Relaxed point defects in AgMg2GaTe4 (I-42m)

Each is one defect in a periodic cell, named by the atoms that it adds and removes. Nearby atoms may have rearranged, and its site needn't be the most stable one. Unless it was free, the lattice is the bulk crystal's, which may come from another functional.

V in place of one Ga atom (Ag6Ga5Mg12Te24V, atomic moments summing to 1.8 μB), relaxed in r2SCAN+rVV10:
48
Lattice="3.2016 -9.6048 -6.1992 3.2016 9.6048 -6.1992 9.6048 -3.2016 6.1992" pbc="T T T"
Mg 6.399 -3.211 -9.301
Te 7.924 -4.874 -7.689
Te 4.872 -1.548 -7.692
Te 11.274 -1.529 -7.706
Te 7.943 1.541 -7.702
Te 4.876 4.871 -7.705
Ga 6.399 -6.412 -6.203
Ag 9.621 -3.217 -6.207
Ag 15.999 -3.209 -6.189
V 6.406 0.002 -6.179
Ga 12.804 -0.01 -6.197
Te 7.943 -7.934 -4.715
Te 4.878 -4.876 -4.71
Te 11.281 -4.887 -4.704
Te 7.953 -1.551 -4.686
Te 14.331 -1.53 -4.689
Te 4.855 1.548 -4.683
Te 11.278 1.521 -4.703
Te 7.923 4.878 -4.7
Te 4.875 7.93 -4.691
Mg 6.411 -9.589 -3.108
Mg 3.212 -6.396 -3.107
Mg 9.601 -6.406 -3.105
Mg 6.405 -3.213 -3.096
Mg 12.811 -3.225 -3.1
Mg 3.186 0.006 -3.092
Mg 9.63 -0.024 -3.093
Mg 6.396 3.21 -3.088
Mg 12.804 3.196 -3.102
Mg 9.603 6.4 -3.102
Te 11.121 -8.091 -1.51
Te 8.082 -4.733 -1.503
Te 4.726 -1.677 -1.507
Te 11.152 -1.692 -1.489
Te 1.656 1.666 -1.491
Te 8.085 1.663 -1.516
Te 11.134 4.727 -1.503
Ag 6.414 -6.387 0.002
Ag 12.784 -6.425 -0.007
Ga 3.195 -3.198 -0.004
Ga 9.606 -3.205 0.002
Ag 6.409 -0.004 -0.022
Ag 12.795 0.017 -0.001
Ga 9.603 3.196 -0.013
Te 11.132 -4.735 1.5
Te 8.075 -1.678 1.495
Te 11.126 1.673 1.499
Mg 9.603 -0.007 3.097

V in place of one Ga atom (Ag6Ga5Mg12Te24V, charge -2, atomic moments summing to 1.9 μB), relaxed in r2SCAN+rVV10:
48
Lattice="3.2016 -9.6048 -6.1992 3.2016 9.6048 -6.1992 9.6048 -3.2016 6.1992" pbc="T T T"
Ag 6.399 0.004 -12.384
Mg 6.359 -3.194 -9.303
Te 7.943 -4.841 -7.747
Te 4.722 -1.676 -7.719
Te 11.226 -1.581 -7.679
Te 8.078 1.672 -7.707
Te 4.844 4.838 -7.658
V 6.403 -0.005 -6.386
Ga 6.395 -6.377 -6.204
Ga 12.772 -0.046 -6.188
Ga 6.397 6.406 -6.174
Ag 9.535 -3.202 -6.139
Ag 3.24 3.153 -6.101
Te 7.976 -7.96 -4.729
Te 11.26 -4.892 -4.727
Te 4.839 -4.835 -4.678
Te 7.907 -1.505 -4.68
Te 14.345 -1.532 -4.665
Te 4.911 1.487 -4.664
Te 11.283 1.536 -4.687
Te 7.966 4.869 -4.68
Te 4.863 7.963 -4.66
Mg 6.428 -9.552 -3.088
Mg 3.235 -6.383 -3.068
Mg 9.603 -6.425 -3.12
Mg 12.805 -3.252 -3.104
Mg 6.413 -3.173 -3.115
Mg 9.612 -0.052 -3.122
Mg 3.214 0.022 -3.102
Mg 6.376 3.201 -3.124
Mg 12.825 3.179 -3.073
Mg 9.605 6.414 -3.086
Te 11.085 -8.134 -1.521
Te 8.135 -4.69 -1.549
Te 4.731 -1.667 -1.493
Te 11.199 -1.647 -1.509
Te 1.635 1.652 -1.514
Te 8.09 1.666 -1.542
Te 11.143 4.731 -1.493
Ag 12.683 -6.509 0.021
Ag 6.526 -6.291 0.013
Ga 9.655 -3.182 0.003
Ag 6.423 -0.002 -0.041
Ga 9.593 3.187 -0.019
Te 11.143 -4.758 1.532
Te 8.052 -1.669 1.487
Te 11.117 1.654 1.484
Mg 9.591 -0.021 3.089

V in place of one Ga atom (Ag6Ga5Mg12Te24V, charge -1, atomic moments summing to 2.5 μB), relaxed in r2SCAN+rVV10:
48
Lattice="3.2016 -9.6048 -6.1992 3.2016 9.6048 -6.1992 9.6048 -3.2016 6.1992" pbc="T T T"
Ag 6.391 -0.009 -12.356
Mg 6.343 -3.215 -9.298
Te 7.911 -4.868 -7.703
Te 4.718 -1.685 -7.719
Te 11.248 -1.554 -7.694
Te 8.079 1.672 -7.692
Te 4.89 4.88 -7.689
V 6.394 -0.013 -6.379
Ga 6.389 -6.399 -6.214
Ag 9.543 -3.184 -6.153
Ga 12.775 -0.043 -6.183
Ag 3.265 3.184 -6.142
Te 7.951 -7.934 -4.749
Te 4.877 -4.869 -4.708
Te 11.251 -4.889 -4.739
Te 7.912 -1.509 -4.676
Te 14.324 -1.532 -4.655
Te 4.906 1.511 -4.673
Te 11.29 1.515 -4.673
Te 7.931 4.891 -4.67
Te 4.878 7.93 -4.657
Mg 6.414 -9.542 -3.089
Mg 3.252 -6.403 -3.078
Mg 9.598 -6.409 -3.12
Mg 12.789 -3.269 -3.099
Mg 6.438 -3.192 -3.122
Mg 9.606 -0.061 -3.112
Mg 3.225 0.043 -3.111
Mg 6.363 3.197 -3.107
Mg 12.816 3.197 -3.084
Te 11.07 -8.143 -1.527
Te 8.131 -4.698 -1.513
Te 4.724 -1.686 -1.514
Te 11.189 -1.66 -1.488
Te 1.647 1.656 -1.485
Te 8.094 1.673 -1.543
Te 11.136 4.728 -1.491
Ag 6.424 -0.008 -0.057
Ag 12.679 -6.51 0.022
Ga 3.207 -3.187 0.016
Ga 9.651 -3.181 -0.009
Ga 9.589 3.187 -0.013
Ag 6.507 -6.298 0.053
Te 11.131 -4.723 1.525
Te 8.085 -1.675 1.485
Te 11.123 1.648 1.466
Mg 6.414 -3.19 3.108
Mg 9.611 -0.008 3.094

V in place of one Ga atom (Ag6Ga5Mg12Te24V, charge +1, atomic moments summing to 1.1 μB), relaxed in r2SCAN+rVV10:
48
Lattice="3.2016 -9.6048 -6.1992 3.2016 9.6048 -6.1992 9.6048 -3.2016 6.1992" pbc="T T T"
Mg 6.426 -3.224 -9.303
Te 7.933 -4.887 -7.683
Te 11.282 -1.526 -7.683
Te 7.909 1.521 -7.684
Te 4.871 4.877 -7.689
Te 4.91 -1.523 -7.649
Ga 6.403 -6.433 -6.211
Ag 9.656 -3.253 -6.219
V 6.42 0.007 -6.187
Te 7.936 -7.943 -4.713
Te 4.888 -4.88 -4.726
Te 11.298 -4.9 -4.686
Te 7.942 -1.519 -4.731
Te 14.348 -1.536 -4.683
Te 4.891 1.522 -4.732
Te 11.285 1.527 -4.722
Te 7.924 4.887 -4.723
Te 4.868 7.941 -4.695
Mg 6.43 -9.612 -3.108
Mg 3.195 -6.361 -3.118
Mg 9.598 -6.419 -3.112
Mg 6.387 -3.207 -3.112
Mg 12.806 -3.207 -3.096
Mg 3.168 -0.011 -3.113
Mg 9.657 -0.003 -3.092
Mg 6.42 3.226 -3.098
Mg 12.801 3.2 -3.103
Mg 9.596 6.399 -3.1
Te 11.133 -8.093 -1.527
Te 8.073 -4.728 -1.538
Te 4.73 -1.66 -1.521
Te 11.139 -1.702 -1.475
Te 1.668 1.662 -1.512
Te 8.083 1.658 -1.522
Te 11.135 4.732 -1.503
Ga 9.628 -9.609 0.004
Ag 6.43 -6.367 0.003
Ag 12.769 -6.448 0.011
Ga 3.195 -3.178 -0.011
Ga 9.573 -3.213 0.004
Ag 6.406 0.001 -0.021
Ag 12.764 0.04 -0.016
Ga 9.611 3.197 -0.024
Te 11.122 -4.74 1.476
Te 8.057 -1.68 1.49
Te 11.12 1.682 1.515
Mg 9.6 -0.024 3.085
Ag 9.603 -3.2 6.192

Mn in place of one Ga atom (Ag6Ga5Mg12MnTe24, charge +4, atomic moments summing to 3.7 μB), relaxed in r2SCAN+rVV10:
48
Lattice="3.2016 -9.6048 -6.1992 3.2016 9.6048 -6.1992 9.6048 -3.2016 6.1992" pbc="T T T"
Mg 6.398 -3.21 -9.267
Mg 6.389 3.216 -9.289
Te 11.273 -1.549 -7.698
Te 4.827 4.868 -7.68
Te 7.959 -4.84 -7.643
Te 4.857 -1.547 -7.617
Te 7.936 1.552 -7.636
Ag 3.241 -9.594 -6.166
Ga 6.383 -6.392 -6.245
Ag 9.675 -3.22 -6.175
Mn 6.413 0.002 -6.165
Ga 6.365 6.402 -6.212
Te 7.91 -7.944 -4.75
Te 4.874 -4.881 -4.7
Te 11.313 -4.881 -4.687
Te 7.949 -1.568 -4.713
Te 14.356 -1.53 -4.698
Te 4.84 1.544 -4.707
Te 11.264 1.498 -4.745
Te 7.889 4.835 -4.724
Te 4.86 7.927 -4.671
Mg 9.606 -6.435 -3.152
Mg 6.403 -9.598 -3.094
Mg 6.379 -3.195 -3.096
Mg 12.833 -3.2 -3.093
Mg 3.183 -0.006 -3.098
Mg 9.621 -0.029 -3.108
Mg 6.371 3.182 -3.072
Mg 9.577 6.384 -3.142
Te 11.154 -8.071 -1.512
Te 8.062 -4.769 -1.542
Te 11.176 -1.661 -1.472
Te 1.635 1.663 -1.494
Te 8.094 1.658 -1.472
Te 11.179 4.784 -1.492
Te 4.731 -1.657 -1.445
Ga 9.614 -3.243 -0.079
Ga 9.631 -9.626 -0.037
Ag 6.441 -6.361 0.031
Ag 12.781 -6.447 0.043
Ag 6.417 0.02 0.01
Ag 12.782 0.032 0.029
Ga 9.639 3.237 -0.047
Te 8.071 -1.707 1.423
Te 11.131 -4.731 1.475
Te 11.138 1.693 1.497
Mg 9.585 -0.021 3.044
Mg 9.576 -6.412 3.061

Mn in place of one Ga atom (Ag6Ga5Mg12MnTe24, charge +2, atomic moments summing to 2.4 μB), loosely relaxed in r2SCAN+rVV10:
48
Lattice="3.2016 -9.6048 -6.1992 3.2016 9.6048 -6.1992 9.6048 -3.2016 6.1992" pbc="T T T"
Mg 6.422 -3.224 -9.302
Mg 9.615 -0.013 -9.294
Te 7.943 -4.867 -7.662
Te 11.28 -1.544 -7.685
Te 4.85 4.878 -7.7
Te 4.891 -1.536 -7.641
Te 7.918 1.529 -7.638
Ga 6.419 -6.44 -6.211
Ag 3.188 -3.235 -6.172
Ag 9.659 -3.234 -6.188
Mn 6.41 -0.002 -6.165
Te 7.931 -7.945 -4.683
Te 4.883 -4.901 -4.724
Te 11.306 -4.896 -4.677
Te 7.934 -1.561 -4.713
Te 14.357 -1.543 -4.699
Te 4.863 1.543 -4.724
Te 11.272 1.506 -4.736
Te 7.903 4.872 -4.741
Te 4.866 7.94 -4.696
Mg 3.183 -6.38 -3.107
Mg 9.603 -6.41 -3.101
Mg 6.361 -3.217 -3.091
Mg 12.811 -3.191 -3.096
Mg 3.173 -0.016 -3.117
Mg 9.62 0.001 -3.096
Mg 6.407 3.216 -3.091
Mg 9.599 6.377 -3.112
Te 11.146 -8.084 -1.508
Te 8.075 -4.724 -1.521
Te 11.145 -1.673 -1.481
Te 4.73 -1.642 -1.501
Te 1.676 1.66 -1.51
Te 8.066 1.661 -1.505
Te 11.146 4.733 -1.495
Ga 9.632 -9.62 -0.01
Ag 6.438 -6.368 0.012
Ga 3.182 -3.178 -0.029
Ga 9.58 -3.185 -0.008
Ag 0.016 0.007 -0.009
Ag 6.401 0.01 0.007
Ag 12.779 0.039 0.006
Ga 9.612 3.193 -0.034
Te 11.125 -4.732 1.46
Te 8.052 -1.681 1.495
Te 11.122 1.678 1.518
Mg 9.586 -6.4 3.07
Mg 9.599 -0.028 3.088

Mn in place of one Ga atom (Ag6Ga5Mg12MnTe24, atomic moments summing to 3.8 μB), relaxed in r2SCAN+rVV10:
48
Lattice="3.2016 -9.6048 -6.1992 3.2016 9.6048 -6.1992 9.6048 -3.2016 6.1992" pbc="T T T"
Ag 6.39 -0.007 -12.357
Mg 6.359 -3.186 -9.323
Te 7.902 -4.836 -7.695
Te 4.828 -1.571 -7.723
Te 11.259 -1.533 -7.704
Te 7.988 1.549 -7.723
Te 4.894 4.846 -7.691
Ga 6.392 -6.393 -6.213
Ag 9.578 -3.18 -6.183
Mn 6.393 0.008 -6.224
Ga 12.795 -0.013 -6.205
Ag 3.243 3.181 -6.169
Ga 6.408 6.394 -6.189
Te 7.949 -7.928 -4.75
Te 4.873 -4.865 -4.71
Te 11.257 -4.893 -4.731
Te 14.317 -1.525 -4.68
Te 11.287 1.529 -4.7
Te 7.945 4.866 -4.698
Te 4.886 7.922 -4.688
Te 7.934 -1.514 -4.64
Te 4.872 1.515 -4.61
Mg 6.417 -9.566 -3.129
Mg 3.245 -6.422 -3.106
Mg 9.591 -6.416 -3.116
Mg 12.804 -3.254 -3.122
Mg 6.4 -3.206 -3.089
Mg 3.16 0.01 -3.063
Mg 9.648 -0.015 -3.081
Mg 6.388 3.237 -3.078
Mg 12.82 3.186 -3.09
Mg 9.605 6.4 -3.098
Te 11.11 -8.093 -1.512
Te 8.101 -4.725 -1.507
Te 4.715 -1.681 -1.5
Te 11.184 -1.693 -1.479
Te 1.631 1.68 -1.476
Te 8.082 1.669 -1.525
Te 11.145 4.729 -1.498
Ag 6.432 -6.392 -0.023
Ag 12.782 -6.425 -0.024
Ga 9.624 -3.205 0.003
Ag 6.419 -0.015 -0.036
Ga 9.602 3.192 -0.033
Te 11.138 -4.745 1.508
Te 8.075 -1.683 1.49
Te 11.123 1.652 1.479
Mg 9.59 -0.006 3.094

Mn in place of one Ga atom (Ag6Ga5Mg12MnTe24, charge -2, atomic moments summing to 3.9 μB), relaxed in r2SCAN+rVV10:
48
Lattice="3.2016 -9.6048 -6.1992 3.2016 9.6048 -6.1992 9.6048 -3.2016 6.1992" pbc="T T T"
Ag 6.395 -0.008 -12.38
Mg 6.371 -3.186 -9.314
Te 4.843 -1.554 -7.759
Te 7.957 1.557 -7.77
Te 7.938 -4.819 -7.721
Te 11.246 -1.55 -7.698
Te 4.848 4.835 -7.682
Ga 6.388 -6.366 -6.198
Ag 9.586 -3.194 -6.16
Mn 6.41 0.001 -6.197
Ga 12.784 -0.015 -6.201
Ga 6.404 6.389 -6.195
Ag 3.219 3.188 -6.13
Te 7.969 -7.952 -4.737
Te 11.27 -4.89 -4.716
Te 4.838 -4.805 -4.698
Te 14.337 -1.519 -4.695
Te 11.264 1.532 -4.7
Te 7.953 4.849 -4.688
Te 4.879 7.943 -4.691
Te 7.965 -1.557 -4.628
Te 4.85 1.541 -4.618
Mg 6.419 -9.564 -3.114
Mg 3.232 -6.379 -3.108
Mg 9.595 -6.42 -3.118
Mg 6.435 -3.206 -3.082
Mg 12.814 -3.231 -3.114
Mg 9.638 -0.057 -3.088
Mg 3.193 0.019 -3.074
Mg 6.365 3.213 -3.089
Mg 12.823 3.178 -3.096
Mg 9.597 6.405 -3.097
Te 11.114 -8.091 -1.509
Te 8.095 -4.76 -1.498
Te 4.739 -1.674 -1.494
Te 11.201 -1.671 -1.488
Te 1.623 1.663 -1.496
Te 8.088 1.663 -1.533
Te 11.146 4.729 -1.503
Ag 12.788 -6.403 -0.073
Ag 6.394 -6.416 -0.042
Ga 9.643 -3.215 0.017
Ag 6.424 -0.005 -0.037
Ga 9.596 3.19 -0.017
Te 11.174 -4.777 1.526
Te 8.046 -1.672 1.492
Te 11.109 1.661 1.499
Mg 9.578 -0.019 3.093

Mn in place of one Ga atom (Ag6Ga5Mg12MnTe24, charge -1, atomic moments summing to 4.5 μB), relaxed in r2SCAN+rVV10:
48
Lattice="3.2016 -9.6048 -6.1992 3.2016 9.6048 -6.1992 9.6048 -3.2016 6.1992" pbc="T T T"
Ag 6.39 -0.014 -12.358
Mg 6.348 -3.195 -9.305
Te 7.982 1.564 -7.759
Te 7.91 -4.839 -7.696
Te 4.831 -1.56 -7.749
Te 11.27 -1.535 -7.72
Te 4.889 4.853 -7.699
Ga 6.393 -6.375 -6.207
Ag 9.582 -3.172 -6.182
Mn 6.406 0.006 -6.201
Ga 12.788 -0.016 -6.201
Ag 3.239 3.189 -6.153
Ga 6.406 6.387 -6.189
Te 7.955 -7.923 -4.753
Te 11.26 -4.884 -4.737
Te 4.876 -4.84 -4.714
Te 14.317 -1.521 -4.682
Te 11.275 1.515 -4.69
Te 7.93 4.855 -4.685
Te 4.886 7.912 -4.682
Te 7.97 -1.554 -4.633
Te 4.841 1.548 -4.617
Mg 6.417 -9.56 -3.123
Mg 3.252 -6.405 -3.111
Mg 9.599 -6.399 -3.118
Mg 12.797 -3.25 -3.11
Mg 6.443 -3.2 -3.095
Mg 9.631 -0.056 -3.085
Mg 3.185 0.036 -3.073
Mg 6.353 3.206 -3.081
Mg 12.816 3.179 -3.092
Mg 9.606 6.389 -3.1
Te 11.104 -8.094 -1.515
Te 8.101 -4.738 -1.483
Te 4.716 -1.694 -1.507
Te 11.182 -1.686 -1.472
Te 1.632 1.682 -1.466
Te 8.091 1.67 -1.536
Te 11.139 4.718 -1.496
Ag 6.411 -6.407 -0.021
Ag 12.781 -6.406 -0.049
Ga 9.636 -3.207 0.003
Ag 6.422 -0.017 -0.049
Ga 9.59 3.187 -0.01
Te 11.139 -4.739 1.522
Te 8.078 -1.688 1.493
Te 11.119 1.659 1.476
Mg 9.598 0 3.092

Mn in place of one Ga atom (Ag6Ga5Mg12MnTe24, charge +1, atomic moments summing to 3.1 μB), relaxed in r2SCAN+rVV10:
48
Lattice="3.2016 -9.6048 -6.1992 3.2016 9.6048 -6.1992 9.6048 -3.2016 6.1992" pbc="T T T"
Mg 6.392 -3.223 -9.292
Mg 9.593 0.002 -9.269
Mg 6.397 3.194 -9.282
Te 7.93 -4.881 -7.677
Te 4.835 -1.6 -7.652
Te 11.262 -1.548 -7.677
Te 4.876 4.885 -7.687
Te 7.984 1.593 -7.64
Ga 6.411 -6.45 -6.213
Ag 9.619 -3.231 -6.184
Mn 6.405 -0.007 -6.248
Ga 12.805 -0.038 -6.178
Te 7.925 -7.953 -4.684
Te 4.872 -4.913 -4.723
Te 11.275 -4.909 -4.694
Te 14.341 -1.56 -4.672
Te 7.941 -1.524 -4.707
Te 4.893 1.549 -4.72
Te 11.293 1.535 -4.711
Te 7.939 4.907 -4.713
Te 4.859 7.941 -4.676
Mg 9.598 -6.431 -3.092
Mg 6.372 -3.206 -3.125
Mg 12.802 -3.245 -3.085
Mg 3.197 -0.005 -3.139
Mg 9.625 0.009 -3.108
Mg 6.418 3.229 -3.111
Te 11.112 -8.124 -1.494
Te 8.09 -4.702 -1.53
Te 4.73 -1.653 -1.514
Te 11.157 -1.667 -1.492
Te 1.674 1.652 -1.52
Te 8.065 1.662 -1.516
Te 11.139 4.736 -1.499
Ag 12.762 -6.468 0.01
Ag 6.465 -6.336 0.002
Ga 3.197 -3.17 0
Ga 9.594 -3.175 -0.014
Ag 0.009 0.004 -0.001
Ag 6.397 0.007 -0.004
Ag 12.801 0.027 0.008
Ga 9.601 3.195 -0.039
Te 11.124 -4.731 1.461
Te 8.066 -1.669 1.494
Te 11.12 1.673 1.494
Mg 9.607 -6.395 3.095
Mg 6.408 -3.197 3.103
Mg 9.603 -0.017 3.093

Bi in place of one Te atom (Ag6BiGa6Mg12Te23, charge +1, atomic moments summing to 1.3 μB), relaxed in r2SCAN+rVV10:
48
Lattice="3.2016 -9.6048 -6.1992 3.2016 9.6048 -6.1992 9.6048 -3.2016 6.1992" pbc="T T T"
Mg 6.391 -3.195 -9.279
Te 7.944 -4.863 -7.709
Te 11.251 -1.588 -7.697
Te 4.893 -1.514 -7.673
Te 4.828 4.857 -7.694
Bi 8.043 1.628 -7.62
Ga 6.406 -6.401 -6.256
Ga 6.413 0.035 -6.157
Ag 9.582 -3.221 -6.148
Ag 3.199 3.211 -6.133
Te 7.979 -7.885 -4.757
Te 11.301 -4.87 -4.701
Te 4.913 -4.848 -4.745
Te 7.915 -1.555 -4.671
Te 14.317 -1.549 -4.697
Te 11.241 1.445 -4.732
Te 4.823 1.5 -4.656
Te 7.861 4.827 -4.736
Te 4.863 7.928 -4.699
Mg 6.564 -9.665 -3.251
Mg 3.129 -6.265 -3.242
Mg 9.644 -6.4 -3.112
Mg 6.391 -3.2 -3.078
Mg 12.803 -3.218 -3.066
Mg 9.572 -0.054 -3.071
Mg 3.158 -0.029 -3.082
Mg 6.361 3.149 -3.081
Mg 12.754 3.183 -3.142
Mg 9.594 6.35 -3.147
Te 11.137 -8.092 -1.504
Te 8.133 -4.702 -1.53
Te 4.719 -1.674 -1.492
Te 11.162 -1.656 -1.474
Te 1.651 1.667 -1.497
Te 8.088 1.673 -1.503
Te 11.132 4.725 -1.506
Ga 9.61 -9.645 -0.057
Ag 12.798 -6.394 -0.022
Ga 3.172 -3.191 -0.04
Ga 9.634 -3.18 0.008
Ag 6.426 -0.012 -0.027
Ga 9.612 3.199 -0.001
Ag 12.793 6.397 -0.001
Ag 6.562 -6.26 0.115
Te 11.116 -4.758 1.498
Te 8.063 -1.691 1.497
Te 11.126 1.687 1.518
Mg 9.601 -0.013 3.082

Bi in place of one Te atom (Ag6BiGa6Mg12Te23, charge +3), relaxed in r2SCAN+rVV10:
48
Lattice="3.2016 -9.6048 -6.1992 3.2016 9.6048 -6.1992 9.6048 -3.2016 6.1992" pbc="T T T"
Mg 6.367 -3.191 -9.197
Te 11.149 -1.762 -7.986
Te 5.048 4.405 -7.877
Te 4.967 -1.355 -7.671
Te 7.947 -4.831 -7.646
Bi 7.571 2.683 -7.391
Ga 12.729 -0.311 -6.495
Ga 6.266 6.204 -6.347
Ga 6.464 -6.373 -6.179
Ga 6.326 0.39 -6.17
Ag 3.197 9.545 -6.154
Ag 9.533 -3.142 -6.12
Ag 3.169 3.268 -6.106
Ag 3.547 -3.057 -5.973
Te 7.733 4.466 -4.864
Te 14.283 -1.559 -4.77
Te 7.895 -1.308 -4.818
Te 11.247 1.244 -4.834
Te 4.868 7.731 -4.785
Te 11.29 -4.798 -4.71
Te 5.038 -4.929 -4.489
Te 4.595 1.474 -4.523
Te 7.9 -7.743 -4.445
Mg 12.608 3.054 -3.231
Mg 6.452 -2.936 -3.119
Mg 9.706 6.081 -3.096
Mg 9.782 -6.315 -2.981
Mg 12.783 -3.178 -3.043
Mg 9.54 -0.063 -3.009
Mg 3.085 -0.13 -2.877
Mg 6.209 2.993 -2.928
Te 8.169 -4.547 -1.568
Te 11.163 -1.638 -1.418
Te 8.041 1.61 -1.396
Te 11.218 4.533 -1.416
Te 11.195 -8.113 -1.344
Te 1.669 1.666 -1.343
Te 4.744 -1.698 -1.246
Ga 9.673 -3.168 0.071
Ga 9.553 3.149 0.094
Ag 6.963 -6.165 0.225
Ag 6.435 0.151 0.35
Mg 11.935 -8.532 1.54
Te 11.117 -4.866 1.589
Te 8.07 -1.769 1.628
Te 11.11 1.678 1.593
Mg 4.15 -0.774 1.866
Mg 9.65 -0.052 3.185

Bi in place of one Te atom (Ag6BiGa6Mg12Te23, charge +2, atomic moments summing to 0.7 μB), relaxed in r2SCAN+rVV10:
48
Lattice="3.2016 -9.6048 -6.1992 3.2016 9.6048 -6.1992 9.6048 -3.2016 6.1992" pbc="T T T"
Mg 6.355 -3.167 -9.197
Te 11.125 -1.727 -7.984
Te 4.859 4.596 -7.953
Te 7.951 -4.822 -7.674
Te 5.002 -1.345 -7.628
Bi 7.771 2.471 -7.335
Ga 12.741 -0.326 -6.472
Ga 6.204 6.203 -6.408
Ga 6.443 -6.34 -6.199
Ag 9.555 -3.174 -6.117
Ga 6.459 0.333 -6.104
Ag 3.174 3.264 -6.117
Ag 3.546 -3.029 -5.934
Te 7.717 4.464 -4.963
Te 14.327 -1.578 -4.787
Te 4.839 7.743 -4.805
Te 11.297 -4.797 -4.662
Te 7.928 -1.405 -4.719
Te 11.363 1.231 -4.738
Te 4.655 1.478 -4.553
Te 7.927 -7.715 -4.499
Te 4.999 -4.946 -4.494
Mg 9.583 6.085 -3.221
Mg 6.429 -3.015 -3.07
Mg 12.661 3.1 -3.069
Mg 9.771 -6.317 -2.95
Mg 12.836 -3.161 -3.029
Mg 9.575 -0.052 -3.001
Mg 6.246 3.031 -2.972
Mg 3.119 -0.101 -2.927
Te 8.167 -4.572 -1.519
Te 11.085 4.629 -1.46
Te 11.172 -1.65 -1.411
Te 8.036 1.615 -1.403
Te 1.679 1.675 -1.378
Te 11.192 -8.117 -1.33
Te 4.718 -1.695 -1.27
Ag 12.795 6.328 -0.016
Ga 9.676 -3.163 0.081
Ga 9.54 3.168 0.094
Ag 7.007 -6.349 0.151
Ag 6.399 0.11 0.305
Mg 11.858 -8.499 1.636
Te 11.1 -4.837 1.594
Te 8.06 -1.756 1.623
Te 11.111 1.693 1.584
Mg 4.068 -0.707 1.902
Mg 9.636 -0.031 3.176

Bi in place of one Te atom (Ag16BiGa16Mg32Te63, charge -1), relaxed in r2SCAN+rVV10:
128
Lattice="0 -12.8064 -12.3984 -12.8064 0 -12.3984 12.8064 0 -12.3984" pbc="T T T"
Bi 1.646 -11.168 -32.59
Ga 0.111 -12.7 -31.107
Ga -0.007 -6.42 -30.992
Ag -3.174 -9.635 -30.948
Ag 3.212 -9.599 -30.921
Te -1.525 -11.324 -29.486
Te 4.891 -11.309 -29.468
Te 1.509 -7.92 -29.464
Mg -3.194 -12.803 -27.898
Mg -6.402 -9.609 -27.892
Mg -0.031 -9.634 -27.916
Mg 6.397 -9.617 -27.902
Mg -3.201 -6.413 -27.891
Mg 3.199 -6.411 -27.899
Mg -0.008 -3.209 -27.891
Te -4.727 -11.135 -26.296
Te 1.67 -11.145 -26.309
Te 8.059 -11.148 -26.311
Te -1.673 -8.083 -26.288
Te 4.722 -8.091 -26.301
Te 1.665 -4.75 -26.309
Ga -9.6 -9.604 -24.788
Ga -3.21 -9.603 -24.794
Ga 3.188 -9.622 -24.808
Ga 9.588 -9.635 -24.804
Ag -6.409 -6.412 -24.779
Ag -0.008 -6.405 -24.781
Ag 6.394 -6.415 -24.79
Ga -3.207 -3.209 -24.794
Ga 3.176 -3.219 -24.804
Ag 0.002 0.001 -24.766
Te -8.051 -11.139 -23.33
Te -1.679 -11.139 -23.298
Te 4.723 -11.136 -23.296
Te 11.114 -11.127 -23.307
Te -4.733 -8.083 -23.284
Te 1.673 -8.086 -23.299
Te 8.072 -8.085 -23.305
Te -1.671 -4.727 -23.295
Te 4.722 -4.739 -23.306
Te 1.681 -1.694 -23.309
Mg -6.425 -9.613 -21.69
Mg -0.006 -9.609 -21.697
Mg 6.409 -9.613 -21.693
Mg -9.605 -6.437 -21.685
Mg -3.198 -6.403 -21.698
Mg 3.198 -6.405 -21.694
Mg 9.591 -6.408 -21.693
Mg -6.398 -3.205 -21.696
Mg -0.02 -3.168 -21.678
Mg 6.406 -3.224 -21.697
Mg -3.164 -0.025 -21.677
Te -4.886 -11.29 -20.097
Te 1.525 -11.286 -20.096
Te 7.943 -11.285 -20.096
Te -7.927 -7.939 -20.066
Te -1.533 -7.938 -20.092
Te 4.875 -7.936 -20.095
Te 11.245 -7.917 -20.084
Te -4.862 -4.869 -20.097
Te 1.524 -4.872 -20.099
Te 7.927 -4.885 -20.088
Te 4.892 -1.571 -20.09
Te -1.528 -1.534 -20.063
Ag -3.217 -9.614 -18.585
Ag 3.201 -9.608 -18.583
Ga -6.393 -6.402 -18.615
Ga -0.001 -6.4 -18.601
Ga 6.399 -6.41 -18.584
Ag -9.607 -3.216 -18.582
Ag -3.194 -3.195 -18.581
Ag 3.172 -3.181 -18.552
Ag 9.601 -3.211 -18.578
Ga -6.395 -0.002 -18.6
Ga 6.387 -0.018 -18.601
Te -1.531 -11.285 -17.097
Te 4.878 -11.285 -17.099
Te -4.881 -7.93 -17.096
Te 1.524 -7.932 -17.1
Te 7.931 -7.94 -17.098
Te -7.923 -4.888 -17.098
Te -1.528 -4.885 -17.092
Te 4.869 -4.878 -17.098
Te 11.276 -4.88 -17.094
Te -4.883 -1.531 -17.09
Te 1.485 -1.532 -17.088
Te 7.929 -1.538 -17.097
Mg 0.001 -9.609 -15.492
Mg -3.2 -6.413 -15.496
Mg 3.2 -6.406 -15.495
Mg -6.409 -3.207 -15.497
Mg 0.009 -3.204 -15.498
Mg 6.399 -3.208 -15.494
Mg -9.604 -0.002 -15.491
Mg 3.179 -0.042 -15.518
Mg 9.599 -0.014 -15.497
Te 1.674 -11.135 -13.894
Te -1.686 -8.093 -13.898
Te 4.731 -8.08 -13.905
Te -4.733 -4.739 -13.899
Te 1.675 -4.735 -13.894
Te 8.073 -4.74 -13.893
Te -8.088 -1.69 -13.9
Te -1.678 -1.686 -13.896
Te 4.73 -1.682 -13.887
Te 11.132 -1.676 -13.89
Ag -0.013 -6.404 -12.399
Ga -3.203 -3.208 -12.404
Ga 3.21 -3.218 -12.395
Ag -6.397 -0.015 -12.406
Ag -0.001 -0.007 -12.39
Ag 6.401 -0.01 -12.38
Te 1.673 -8.057 -10.928
Te -1.682 -4.737 -10.899
Te 4.728 -4.741 -10.882
Te -4.733 -1.686 -10.902
Te 1.675 -1.687 -10.898
Te 8.082 -1.674 -10.895
Mg -0.025 -9.584 -9.305
Mg 0.003 -3.219 -9.296
Mg -9.577 -0.028 -9.31
Mg -3.21 -0.007 -9.297
Mg 3.202 -0.011 -9.297
Te 1.528 -4.891 -7.695
Te -1.529 -1.538 -7.699
Te 4.875 -1.535 -7.693
Ga -0.004 -0.008 -6.196
Te 1.525 -1.533 -4.697
